Relaxed point defects in Zn2InNbN4 (Pmn21)

Each is one defect in a periodic cell, named by the atoms that it adds and removes. Nearby atoms may have rearranged, and its site needn't be the most stable one. Unless it was free, the lattice is the bulk crystal's, which may come from another functional.

La in place of one Zn atom (In20LaN80Nb20Zn39, charge +1), loosely relaxed in r2SCAN+rVV10:
160
Lattice="-13.5273 0 0 -6.7637 -5.7529 10.7975 -6.7637 11.5057 5.3987" pbc="T T T"
N -3.381 -1.041 1.976
N -15.096 1.936 2.035
N -8.376 1.957 2.022
N -5.164 1.954 2.034
N -13.511 -0.874 2.162
N -6.757 -0.862 2.163
N -11.926 1.92 2.251
Nb -6.767 1.035 2.7
In -3.382 1.005 2.693
Zn -15.206 3.841 2.705
Zn -8.467 3.862 2.692
Zn -5.083 3.858 2.692
In -10.091 0.948 2.778
Nb -13.554 0.987 2.813
Zn -11.836 3.881 2.759
N -15.319 -1.932 4.732
N -11.743 -1.938 4.74
N -8.559 -1.931 4.724
N -6.775 1.066 4.652
N -15.31 3.812 4.728
N -8.561 3.823 4.721
N -4.987 3.823 4.717
N -13.508 6.774 4.677
N -6.769 6.807 4.663
N -15.256 9.473 4.73
N -8.587 9.523 4.718
N -18.507 9.579 4.71
N -11.747 9.557 4.733
N -4.992 -1.935 4.765
N -16.922 0.892 4.844
N -13.559 1.012 4.756
N -11.75 3.807 4.77
N -10.14 0.868 4.91
N -16.911 6.628 4.85
N -10.165 6.623 4.865
Nb -16.91 -0.996 5.404
In -13.531 -1.038 5.449
Nb -10.15 -1.029 5.442
In -6.786 -0.971 5.38
Zn -15.25 1.922 5.419
Zn -11.839 1.899 5.422
Zn -8.462 1.934 5.402
Zn -5.077 1.927 5.385
Nb -16.914 4.735 5.398
In -13.535 4.749 5.43
Nb -10.15 4.74 5.429
In -6.771 4.765 5.384
Zn -15.204 7.6 5.422
Zn -8.48 7.634 5.407
Zn -18.595 7.659 5.389
Zn -11.833 7.665 5.42
Nb -16.845 10.397 5.395
In -6.806 10.409 5.416
In -13.521 10.513 5.404
Nb -10.159 10.48 5.416
N -15.099 -3.78 7.416
N -11.934 -3.802 7.422
N -8.412 -3.801 7.383
N -10.149 -1.052 7.396
N -16.892 -1 7.356
N -11.92 1.942 7.443
N -18.696 1.967 7.411
N -15.115 1.964 7.434
N -8.365 1.97 7.421
N -16.912 4.715 7.35
N -10.141 4.739 7.385
N -18.693 7.71 7.416
N -15.116 7.686 7.448
N -11.934 7.71 7.449
N -8.372 7.707 7.434
N -16.891 10.455 7.353
N -6.796 -0.845 7.534
N -20.293 4.899 7.538
N -5.162 -3.809 7.605
N -13.53 -0.876 7.59
N -13.52 4.896 7.583
Zn -18.616 -1.819 8.023
Zn -15.23 -1.895 8.116
Zn -11.848 -1.911 8.117
Zn -8.44 -1.918 8.099
In -16.908 1.045 8.092
Nb -13.525 1.026 8.109
In -10.133 0.999 8.099
Nb -6.768 1.054 8.087
Zn -11.833 3.845 8.084
Zn -18.612 3.867 8.085
Zn -15.218 3.862 8.087
Zn -8.443 3.867 8.086
In -16.917 6.75 8.085
Nb -20.293 6.786 8.097
Nb -13.518 6.785 8.145
In -10.151 6.772 8.135
Zn -18.588 9.595 8.111
Zn -15.196 9.588 8.102
Zn -11.839 9.606 8.126
Zn -8.449 9.6 8.111
N -6.996 -4.864 9.923
N -18.51 -1.573 10.043
N -20.299 1.155 10.041
N -13.488 -4.709 10.062
N -8.519 -1.953 10.134
N -15.349 -1.92 10.137
N -11.743 -1.936 10.141
N -13.516 1.054 10.066
N -15.316 3.839 10.109
N -11.724 3.791 10.105
N -8.545 3.836 10.111
N -18.511 3.853 10.11
N -20.292 6.812 10.051
N -13.507 6.819 10.112
N -16.662 -5.025 10.155
N -16.921 6.635 10.235
N -10.174 -4.887 10.256
N -10.124 0.869 10.258
N -16.863 1.018 10.253
N -10.157 6.646 10.303
La -18.586 -3.792 10.697
In -13.512 4.739 10.731
Zn -8.526 -3.851 10.807
Zn -15.144 -3.82 10.799
Zn -11.824 -3.832 10.807
In -13.53 -0.985 10.79
Nb -10.134 -1.022 10.803
Nb -16.873 -0.853 10.809
In -20.363 -0.83 10.801
Zn -11.815 1.901 10.793
Zn -22.004 1.954 10.803
Zn -18.587 1.97 10.797
Zn -15.172 1.968 10.813
Nb -10.146 4.729 10.793
In -20.293 4.779 10.792
Nb -16.909 4.751 10.8
Zn -21.978 7.677 10.789
Zn -18.596 7.662 10.793
Zn -15.25 7.67 10.764
Zn -11.829 7.688 10.882
N -23.662 4.639 12.748
N -10.138 -1.051 12.755
N -16.932 -1.012 12.758
N -21.879 1.919 12.825
N -15.125 1.941 12.836
N -11.926 1.922 12.82
N -18.703 1.952 12.828
N -16.919 4.71 12.76
N -13.538 -0.876 12.945
N -13.536 4.819 12.88
N -20.283 -0.879 12.95
N -20.299 4.885 12.95
In -23.601 6.678 13.39
Nb -13.615 6.702 13.389
In -23.669 0.989 13.493
Nb -20.283 1.016 13.523
In -16.917 1.028 13.521
Nb -13.529 1.016 13.504
Zn -21.953 3.811 13.5
Zn -15.229 3.839 13.486
Zn -11.856 3.822 13.484
Zn -18.613 3.851 13.499
In -16.932 6.741 13.502
Nb -20.282 6.776 13.506

La in place of one Zn atom (In8LaN32Nb8Zn15, charge +1), relaxed in HSE06:
64
Lattice="6.7637 5.7529 -5.3987 6.7637 -5.7529 -5.3987 -6.7637 5.7529 -5.3987" pbc="T T T"
N 6.775 4.893 -14.042
Zn 5.062 3.84 -13.499
Zn 8.473 3.847 -13.53
N 6.798 1.055 -11.553
N 3.606 0.722 -11.455
N 4.917 3.822 -11.475
N 8.571 3.804 -11.493
N 1.782 4.149 -11.538
N 1.783 9.631 -11.467
N 10.117 0.862 -11.36
N 3.405 6.728 -11.379
La 1.695 1.936 -10.9
Zn 5.124 1.918 -10.807
Zn 8.472 1.909 -10.8
In 6.762 4.666 -10.839
Nb 3.408 4.88 -10.8
Zn 1.698 7.702 -10.824
N 3.407 -1.025 -8.854
N 10.169 -1.007 -8.856
N 3.342 4.741 -8.857
N -1.54 1.902 -8.764
N 5.137 1.925 -8.778
N 8.358 1.928 -8.773
N -1.567 7.696 -8.777
N 1.586 7.694 -8.79
N 6.747 -0.834 -8.666
N 6.739 4.813 -8.712
N 0.011 4.904 -8.658
N 1.598 1.902 -8.545
Zn 8.445 -1.838 -8.174
Zn 5.101 -1.917 -8.103
Nb 6.754 1.042 -8.119
In 10.154 1.021 -8.127
Zn -1.643 3.813 -8.111
Zn 5.034 3.836 -8.125
Zn 8.428 3.834 -8.096
Nb 0.016 6.782 -8.096
In 3.355 6.763 -8.094
In 3.422 0.947 -8.005
Nb -0.011 0.976 -7.981
Zn 1.683 3.869 -8.034
N 6.742 1.132 -6.179
N 5.01 -1.937 -6.06
N -1.729 3.776 -6.085
N 4.925 3.81 -6.09
N 0.004 0.978 -6.033
N 1.769 3.801 -5.998
N 3.374 0.839 -5.865
Zn 5.009 -3.856 -5.399
Nb 3.389 -1.06 -5.392
In 6.705 -0.839 -5.404
Zn -1.674 1.914 -5.398
Zn 5.045 1.938 -5.404
Nb -3.314 4.665 -5.405
Nb 3.365 4.748 -5.393
In 6.707 4.677 -5.388
In -0.007 4.793 -5.412
Zn 1.687 1.903 -5.312
N 3.391 -1.122 -3.456
N -1.636 1.937 -3.38
N 1.601 1.912 -3.166
Nb -0.083 0.932 -2.806
In 3.452 0.911 -2.814
N -0.222 0.886 -0.887

La in place of one Zn atom (In8LaN32Nb8Zn15, atomic moments summing to 0.6 μB), relaxed in HSE06:
64
Lattice="6.7637 5.7529 -5.3987 6.7637 -5.7529 -5.3987 -6.7637 5.7529 -5.3987" pbc="T T T"
N 6.776 4.885 -14.035
Zn 5.058 3.842 -13.498
Zn 8.475 3.845 -13.529
N 6.797 1.066 -11.555
N 3.602 0.726 -11.456
N 4.916 3.822 -11.476
N 8.575 3.805 -11.494
N 1.785 4.157 -11.541
N 1.782 9.628 -11.474
N 10.114 0.859 -11.364
N 3.41 6.725 -11.369
La 1.694 1.948 -10.897
Zn 5.122 1.921 -10.808
Zn 8.471 1.912 -10.801
In 6.763 4.68 -10.846
Nb 3.412 4.876 -10.788
Zn 1.702 7.702 -10.825
N 3.404 -1.035 -8.862
N 10.167 -1.012 -8.864
N -1.531 1.903 -8.77
N 5.149 1.922 -8.784
N 8.348 1.922 -8.778
N 3.343 4.717 -8.847
N -1.569 7.699 -8.776
N 1.588 7.693 -8.789
N 6.744 -0.84 -8.67
N 6.741 4.82 -8.712
N 0.009 4.909 -8.649
N 1.598 1.892 -8.546
Zn 8.446 -1.835 -8.174
Zn 5.096 -1.917 -8.106
Nb 6.752 1.033 -8.113
In 10.155 1.023 -8.124
Zn -1.639 3.807 -8.111
Zn 5.043 3.829 -8.127
Zn 8.419 3.826 -8.1
Nb 0.014 6.788 -8.093
In 3.356 6.751 -8.102
In 3.428 0.941 -8.002
Nb -0.009 0.97 -7.981
Zn 1.677 3.858 -8.038
N 6.744 1.142 -6.171
N 4.997 -1.937 -6.067
N -1.732 3.78 -6.088
N 4.928 3.814 -6.095
N 0.014 1.002 -6.028
N 1.769 3.804 -6.005
N 3.376 0.84 -5.85
Zn 5.004 -3.852 -5.399
Nb 3.387 -1.061 -5.382
In 6.7 -0.839 -5.403
Zn -1.672 1.917 -5.401
Zn 5.046 1.942 -5.403
Nb -3.32 4.667 -5.41
Nb 3.366 4.746 -5.398
In 6.71 4.686 -5.385
In -0.008 4.798 -5.417
Zn 1.694 1.911 -5.308
N 3.39 -1.147 -3.446
N -1.637 1.937 -3.384
N 1.602 1.916 -3.16
Nb -0.082 0.939 -2.802
In 3.45 0.899 -2.82
N -0.228 0.896 -0.889
